Relaxed structures from a DFT study of gaseous MoCl4(OtBu); name: (tert-butoxo)tetrachloromolybdenum

They can include metastable forms and fragments. An ion may have rearranged or come apart. Learned potentials proposed many of the starting structures.

The neutral form of MoCl4(OtBu) (4 C, 4 Cl, 9 H, 1 Mo and 1 O atoms, doublet), relaxed in ωB97X-D3(BJ):
19
pbc="F F F"
Mo 1.912 1.403 -0.088
Cl 3.874 1.035 -1.166
Cl 0.919 2.982 1.21
Cl 3.018 0.79 1.828
Cl 1.365 2.77 -1.85
C -1.517 0.488 -0.593
C -0.511 -0.515 -0.05
C -0.525 -1.838 -0.801
C -0.587 -0.684 1.46
O 0.831 0.065 -0.324
H -1.359 0.656 -1.668
H -1.433 1.45 -0.068
H -2.534 0.094 -0.443
H 0.27 -2.503 -0.434
H -1.496 -2.331 -0.643
H -0.386 -1.674 -1.879
H -1.555 -1.138 1.722
H 0.22 -1.339 1.82
H -0.506 0.289 1.966

The cation of MoCl4(OtBu) (4 C, 4 Cl, 9 H, 1 Mo and 1 O atoms, charge +1, singlet), relaxed in ωB97X-D3(BJ):
19
pbc="F F F"
Mo 2.691 0.145 -1.288
Cl 4.68 -0.481 -1.955
Cl 0.601 1.25 -0.22
Cl 2.75 -0.942 0.636
Cl 2.949 2.281 -1.788
C -2.05 0.97 0.113
C -0.827 0.113 0.393
C -0.788 -1.155 -0.436
C -0.576 -0.104 1.873
O 1.714 -0.605 -2.345
H -2.173 1.164 -0.962
H -2.01 1.925 0.655
H -2.932 0.414 0.468
H 0.117 -1.75 -0.249
H -1.652 -1.768 -0.136
H -0.882 -0.945 -1.511
H -1.423 -0.686 2.271
H 0.342 -0.676 2.06
H -0.531 0.848 2.42

The anion of MoCl4(OtBu) (4 C, 4 Cl, 9 H, 1 Mo and 1 O atoms, charge -1, triplet), relaxed in ωB97X-D3(BJ):
19
pbc="F F F"
Mo -2.087 -1.1 0.585
Cl -2.132 -3.288 -0.376
Cl -2.255 1.068 1.643
Cl -2.155 -2.025 2.687
Cl -3.853 -0.481 -0.746
C 0.038 1.407 -0.938
C 0.604 0.181 -0.222
C 1.125 0.516 1.175
C 1.71 -0.467 -1.063
O -0.413 -0.828 -0.127
H 0.832 2.158 -1.09
H -0.773 1.856 -0.35
H -0.361 1.114 -1.922
H 0.327 0.957 1.788
H 1.963 1.229 1.107
H 1.482 -0.401 1.67
H 1.317 -0.752 -2.051
H 2.552 0.232 -1.202
H 2.08 -1.376 -0.566
